Relaxed structures: Ba2Bi2O7

In Ba2Bi2O7, one Ba atom in 8 (site 2 of 2) was replaced by Rb, Sr or Cs. All runs used one cell of 44 atoms, in which the atoms and the lattice relaxed.

Ba2Bi2O7 (Imma), relaxed in r2SCAN+SOC:
{"group": "Imma", "cell": {"a": 8.015, "b": 11.037, "c": 8.171}, "sites": [["Ba", "4a", 0, 0, 0], ["Ba", "4d", 0.25, 0.25, 0.75], ["Bi", "4b", 0, 0, 0.5], ["Bi", "4c", 0.25, 0.25, 0.25], ["O", "4e", 0, 0.25, 0.1484], ["O", "8h", 0, 0.0915, 0.7148], ["O", "16j", 0.2043, 0.1192, 0.4329]]}

Ba2Bi2O7 (Imma), relaxed in HISS:
{"group": "Imma", "cell": {"a": 7.903, "b": 10.919, "c": 8.099}, "sites": [["Ba", "4a", 0, 0, 0], ["Ba", "4d", 0.25, 0.25, 0.75], ["Bi", "4b", 0, 0, 0.5], ["Bi", "4c", 0.25, 0.25, 0.25], ["O", "4e", 0, 0.25, 0.154], ["O", "8h", 0, 0.0907, 0.7121], ["O", "16j", 0.2014, 0.1194, 0.4288]]}

Rb substituting for Ba (site 2 of 2) in Ba2Bi2O7 (Imma), 1 in 8, relaxed in r2SCAN:
{"group": "P2/m", "cell": {"a": 7.993, "b": 11.088, "c": 8.192, "beta": 90.88}, "sites": [["Ba", "1a", 0, 0, 0], ["Ba", "1d", 0.5, 0, 0], ["Ba", "1f", 0, 0.5, 0.5], ["Ba", "4o", 0.2562, 0.2551, 0.2512], ["Bi", "1b", 0, 0.5, 0], ["Bi", "1c", 0, 0, 0.5], ["Bi", "1e", 0.5, 0.5, 0], ["Bi", "1g", 0.5, 0, 0.5], ["Bi", "4o", 0.2466, 0.2482, 0.7522], ["O", "2m", 0.2505, 0, 0.4009], ["O", "2n", 0.2517, 0.5, 0.1018], ["O", "4o", 0.0423, 0.1288, 0.686], ["O", "4o", 0.0444, 0.369, 0.8192], ["O", "4o", 0.2376, 0.3347, 0.537], ["O", "4o", 0.2491, 0.1574, 0.9675], ["O", "4o", 0.4485, 0.3658, 0.8252], ["O", "4o", 0.4518, 0.13, 0.6837], ["Rb", "1h", 0.5, 0.5, 0.5]]}

Rb substituting for Ba (site 2 of 2) in Ba2Bi2O7 (Imma), 1 in 8, relaxed in PBEsol:
{"group": "P2/m", "cell": {"a": 7.979, "b": 11.053, "c": 8.162, "beta": 90.89}, "sites": [["Ba", "1a", 0, 0, 0], ["Ba", "1d", 0.5, 0, 0], ["Ba", "1f", 0, 0.5, 0.5], ["Ba", "4o", 0.2559, 0.255, 0.2507], ["Bi", "1b", 0, 0.5, 0], ["Bi", "1c", 0, 0, 0.5], ["Bi", "1e", 0.5, 0.5, 0], ["Bi", "1g", 0.5, 0, 0.5], ["Bi", "4o", 0.2466, 0.2481, 0.7522], ["O", "2m", 0.2504, 0, 0.3989], ["O", "2n", 0.2517, 0.5, 0.104], ["O", "4o", 0.0399, 0.1288, 0.689], ["O", "4o", 0.0424, 0.369, 0.8163], ["O", "4o", 0.2367, 0.3348, 0.5344], ["O", "4o", 0.249, 0.1563, 0.9698], ["O", "4o", 0.451, 0.3654, 0.8226], ["O", "4o", 0.4543, 0.1302, 0.6866], ["Rb", "1h", 0.5, 0.5, 0.5]]}

Sr substituting for Ba (site 2 of 2) in Ba2Bi2O7 (Imma), 1 in 8, relaxed in r2SCAN:
{"group": "P2/m", "cell": {"a": 7.995, "b": 10.993, "c": 8.151, "beta": 90.61}, "sites": [["Ba", "1b", 0, 0.5, 0], ["Ba", "1e", 0.5, 0.5, 0], ["Ba", "1g", 0.5, 0, 0.5], ["Ba", "4o", 0.2512, 0.25, 0.2518], ["Bi", "1a", 0, 0, 0], ["Bi", "1d", 0.5, 0, 0], ["Bi", "1f", 0, 0.5, 0.5], ["Bi", "1h", 0.5, 0.5, 0.5], ["Bi", "4o", 0.2468, 0.2473, 0.7483], ["O", "2m", 0.252, 0, 0.0988], ["O", "2n", 0.2501, 0.5, 0.3967], ["O", "4o", 0.0418, 0.1295, 0.815], ["O", "4o", 0.0451, 0.3692, 0.6827], ["O", "4o", 0.2388, 0.1519, 0.5341], ["O", "4o", 0.2498, 0.3395, 0.9642], ["O", "4o", 0.4506, 0.3673, 0.6799], ["O", "4o", 0.4536, 0.1305, 0.8154], ["Sr", "1c", 0, 0, 0.5]]}

Sr substituting for Ba (site 2 of 2) in Ba2Bi2O7 (Imma), 1 in 8, relaxed in PBEsol:
{"group": "P2/m", "cell": {"a": 7.981, "b": 10.962, "c": 8.121, "beta": 90.56}, "sites": [["Ba", "1b", 0, 0.5, 0], ["Ba", "1e", 0.5, 0.5, 0], ["Ba", "1g", 0.5, 0, 0.5], ["Ba", "4o", 0.251, 0.25, 0.2517], ["Bi", "1a", 0, 0, 0], ["Bi", "1d", 0.5, 0, 0], ["Bi", "1f", 0, 0.5, 0.5], ["Bi", "1h", 0.5, 0.5, 0.5], ["Bi", "4o", 0.247, 0.2474, 0.7484], ["O", "2m", 0.2518, 0, 0.1011], ["O", "2n", 0.25, 0.5, 0.3949], ["O", "4o", 0.0398, 0.1296, 0.8122], ["O", "4o", 0.0428, 0.3691, 0.6856], ["O", "4o", 0.2395, 0.1513, 0.5319], ["O", "4o", 0.2498, 0.3404, 0.9664], ["O", "4o", 0.4533, 0.3673, 0.683], ["O", "4o", 0.456, 0.1307, 0.8127], ["Sr", "1c", 0, 0, 0.5]]}

Sr substituting for Ba (site 2 of 2) in Ba2Bi2O7 (Imma), 1 in 8, relaxed in HSE06:
{"group": "P2/m", "cell": {"a": 7.947, "b": 10.954, "c": 8.124, "beta": 90.55}, "sites": [["Ba", "1b", 0, 0.5, 0], ["Ba", "1e", 0.5, 0.5, 0], ["Ba", "1g", 0.5, 0, 0.5], ["Ba", "4o", 0.2509, 0.2498, 0.2516], ["Bi", "1a", 0, 0, 0], ["Bi", "1d", 0.5, 0, 0], ["Bi", "1f", 0, 0.5, 0.5], ["Bi", "1h", 0.5, 0.5, 0.5], ["Bi", "4o", 0.2471, 0.2475, 0.7484], ["O", "2m", 0.2518, 0, 0.0963], ["O", "2n", 0.2502, 0.5, 0.3996], ["O", "4o", 0.0431, 0.1297, 0.8172], ["O", "4o", 0.0462, 0.3692, 0.6809], ["O", "4o", 0.2394, 0.1526, 0.5353], ["O", "4o", 0.2498, 0.3394, 0.963], ["O", "4o", 0.4501, 0.3674, 0.6784], ["O", "4o", 0.4526, 0.1304, 0.8172], ["Sr", "1c", 0, 0, 0.5]]}

Sr substituting for Ba (site 2 of 2) in Ba2Bi2O7 (Imma), 1 in 8, relaxed in HISS:
{"group": "P2/m", "cell": {"a": 7.886, "b": 10.872, "c": 8.08, "beta": 90.57}, "sites": [["Ba", "1b", 0, 0.5, 0], ["Ba", "1e", 0.5, 0.5, 0], ["Ba", "1g", 0.5, 0, 0.5], ["Ba", "4o", 0.251, 0.2498, 0.2516], ["Bi", "1a", 0, 0, 0], ["Bi", "1d", 0.5, 0, 0], ["Bi", "1f", 0, 0.5, 0.5], ["Bi", "1h", 0.5, 0.5, 0.5], ["Bi", "4o", 0.247, 0.2475, 0.7484], ["O", "2m", 0.2518, 0, 0.0939], ["O", "2n", 0.2502, 0.5, 0.4018], ["O", "4o", 0.0446, 0.1297, 0.8195], ["O", "4o", 0.0478, 0.3693, 0.6787], ["O", "4o", 0.239, 0.153, 0.537], ["O", "4o", 0.2499, 0.3389, 0.9614], ["O", "4o", 0.4483, 0.3675, 0.6761], ["O", "4o", 0.4509, 0.1303, 0.8192], ["Sr", "1c", 0, 0, 0.5]]}

Cs substituting for Ba (site 2 of 2) in Ba2Bi2O7 (Imma), 1 in 8, relaxed in r2SCAN:
{"group": "P2/m", "cell": {"a": 8.003, "b": 11.122, "c": 8.215, "beta": 91.29}, "sites": [["Ba", "1a", 0, 0, 0], ["Ba", "1d", 0.5, 0, 0], ["Ba", "1f", 0, 0.5, 0.5], ["Ba", "4o", 0.257, 0.2551, 0.2505], ["Bi", "1b", 0, 0.5, 0], ["Bi", "1c", 0, 0, 0.5], ["Bi", "1e", 0.5, 0.5, 0], ["Bi", "1g", 0.5, 0, 0.5], ["Bi", "4o", 0.2448, 0.2464, 0.7537], ["Cs", "1h", 0.5, 0.5, 0.5], ["O", "2m", 0.2507, 0, 0.4021], ["O", "2n", 0.253, 0.5, 0.1031], ["O", "4o", 0.0405, 0.1272, 0.688], ["O", "4o", 0.0442, 0.3689, 0.8204], ["O", "4o", 0.2283, 0.3294, 0.5376], ["O", "4o", 0.2488, 0.1563, 0.9685], ["O", "4o", 0.4456, 0.3646, 0.8275], ["O", "4o", 0.4514, 0.1302, 0.6836]]}

Cs substituting for Ba (site 2 of 2) in Ba2Bi2O7 (Imma), 1 in 8, relaxed in PBEsol:
{"group": "P2/m", "cell": {"a": 7.987, "b": 11.082, "c": 8.183, "beta": 91.26}, "sites": [["Ba", "1a", 0, 0, 0], ["Ba", "1d", 0.5, 0, 0], ["Ba", "1f", 0, 0.5, 0.5], ["Ba", "4o", 0.2565, 0.2551, 0.2501], ["Bi", "1b", 0, 0.5, 0], ["Bi", "1c", 0, 0, 0.5], ["Bi", "1e", 0.5, 0.5, 0], ["Bi", "1g", 0.5, 0, 0.5], ["Bi", "4o", 0.245, 0.2464, 0.7537], ["Cs", "1h", 0.5, 0.5, 0.5], ["O", "2m", 0.2504, 0, 0.4], ["O", "2n", 0.253, 0.5, 0.1052], ["O", "4o", 0.0384, 0.1273, 0.6908], ["O", "4o", 0.0422, 0.369, 0.8174], ["O", "4o", 0.2281, 0.3299, 0.535], ["O", "4o", 0.2487, 0.1552, 0.9708], ["O", "4o", 0.4484, 0.3641, 0.825], ["O", "4o", 0.4539, 0.1303, 0.6864]]}

Cs substituting for Ba (site 2 of 2) in Ba2Bi2O7 (Imma), 1 in 8, relaxed in r2SCAN+SOC:
{"group": "P2/m", "cell": {"a": 8.004, "b": 11.124, "c": 8.208, "beta": 91.3}, "sites": [["Ba", "1a", 0, 0, 0], ["Ba", "1d", 0.5, 0, 0], ["Ba", "1f", 0, 0.5, 0.5], ["Ba", "4o", 0.257, 0.2552, 0.2505], ["Bi", "1b", 0, 0.5, 0], ["Bi", "1c", 0, 0, 0.5], ["Bi", "1e", 0.5, 0.5, 0], ["Bi", "1g", 0.5, 0, 0.5], ["Bi", "4o", 0.2448, 0.2463, 0.7536], ["Cs", "1h", 0.5, 0.5, 0.5], ["O", "2m", 0.2508, 0, 0.4015], ["O", "2n", 0.2531, 0.5, 0.1036], ["O", "4o", 0.0402, 0.1271, 0.6883], ["O", "4o", 0.0439, 0.369, 0.8202], ["O", "4o", 0.2281, 0.3293, 0.5377], ["O", "4o", 0.2488, 0.1563, 0.9685], ["O", "4o", 0.4459, 0.3645, 0.8274], ["O", "4o", 0.4517, 0.1301, 0.6839]]}

Cs substituting for Ba (site 2 of 2) in Ba2Bi2O7 (Imma), 1 in 8, relaxed in HSE06:
{"group": "P2/m", "cell": {"a": 7.956, "b": 11.098, "c": 8.164, "beta": 91.23}, "sites": [["Ba", "1a", 0, 0, 0], ["Ba", "1d", 0.5, 0, 0], ["Ba", "1f", 0, 0.5, 0.5], ["Ba", "4o", 0.2568, 0.2554, 0.2507], ["Bi", "1b", 0, 0.5, 0], ["Bi", "1c", 0, 0, 0.5], ["Bi", "1e", 0.5, 0.5, 0], ["Bi", "1g", 0.5, 0, 0.5], ["Bi", "4o", 0.2452, 0.2458, 0.7533], ["Cs", "1h", 0.5, 0.5, 0.5], ["O", "2m", 0.2509, 0, 0.405], ["O", "2n", 0.2528, 0.5, 0.1008], ["O", "4o", 0.0417, 0.127, 0.6866], ["O", "4o", 0.0455, 0.369, 0.8222], ["O", "4o", 0.2284, 0.3295, 0.5388], ["O", "4o", 0.249, 0.157, 0.968], ["O", "4o", 0.4447, 0.3647, 0.829], ["O", "4o", 0.4509, 0.1301, 0.6823]]}
